Relaxed surfaces of Zr2N2Se (P63/mmc)

Miller indices refer to the conventional cell with roughly a = 3.7 Å, c = 13.3 Å. A slab's termination, or an adsorbate's site, needn't be the most stable one. Unless it was free, the lattice is the bulk crystal's, which may come from another functional.

A (0001) slab (8 N, 4 Se and 8 Zr atoms), relaxed in r2SCAN:
20
Lattice="3.6528 0 0 0 6.3268 0 0 0 28.259" pbc="T T F"
Se 0 6.233 7.638
Zr 1.826 0.925 9.406
Zr 0 4.299 9.627
N 0 2.221 9.783
N 1.826 5.221 10.025
N 1.826 1.07 11.625
N 0 4.234 11.757
Zr 0 2.117 12.03
Zr 1.826 5.297 12.185
Se 0 0.017 14.137
Se 1.826 3.18 14.122
Zr 0 2.133 16.074
Zr 1.826 5.281 16.229
N 1.826 1.071 16.502
N 0 4.233 16.634
N 0 2.058 18.234
N 1.826 5.384 18.476
Zr 1.826 1.135 18.632
Zr 0 4.089 18.853
Se 1.826 3.07 20.621

A (0001) slab (4 N, 2 Se and 4 Zr atoms), relaxed in r2SCAN:
10
Lattice="3.6528 0 0 -1.8264 3.1634 0 0 0 26.5133" pbc="T T F"
N 1.826 1.054 7.461
Zr 0 2.109 7.954
Se 0 0 9.944
Zr 0 2.109 11.956
N 1.826 1.054 12.385
N 0 2.109 14.128
Zr 1.826 1.054 14.557
Se 0 0 16.57
Zr 1.826 1.054 18.559
N 0 2.109 19.052

A (10-10) slab (16 N, 8 Se and 16 Zr atoms), relaxed in r2SCAN:
40
Lattice="3.6528 0 0 0 13.259 0 0 0 27.6535" pbc="T T F"
Se 0 3.315 7.345
N 1.826 7.186 8.546
N 1.826 12.702 8.546
Zr 1.826 1.477 8.701
Zr 1.826 5.153 8.701
Zr 0 7.694 9.511
Zr 0 12.195 9.511
N 0 1.066 9.722
N 0 5.563 9.722
Se 1.826 9.944 10.289
Se 1.826 3.315 10.84
N 0 7.458 11.667
N 0 12.43 11.667
Zr 0 1.344 11.825
Zr 0 5.285 11.825
Zr 1.826 7.91 12.687
Zr 1.826 11.978 12.687
N 1.826 0.888 12.837
N 1.826 5.742 12.837
Se 0 9.944 13.664
Se 0 3.315 13.989
N 1.826 7.517 14.817
N 1.826 12.371 14.817
Zr 1.826 1.281 14.967
Zr 1.826 5.349 14.967
Zr 0 7.974 15.829
Zr 0 11.915 15.829
N 0 0.829 15.986
N 0 5.801 15.986
Se 1.826 9.944 16.813
Se 1.826 3.315 17.365
N 0 7.695 17.931
N 0 12.193 17.931
Zr 0 1.064 18.143
Zr 0 5.565 18.143
Zr 1.826 8.106 18.953
Zr 1.826 11.782 18.953
N 1.826 0.557 19.108
N 1.826 6.073 19.108
Se 0 9.944 20.309
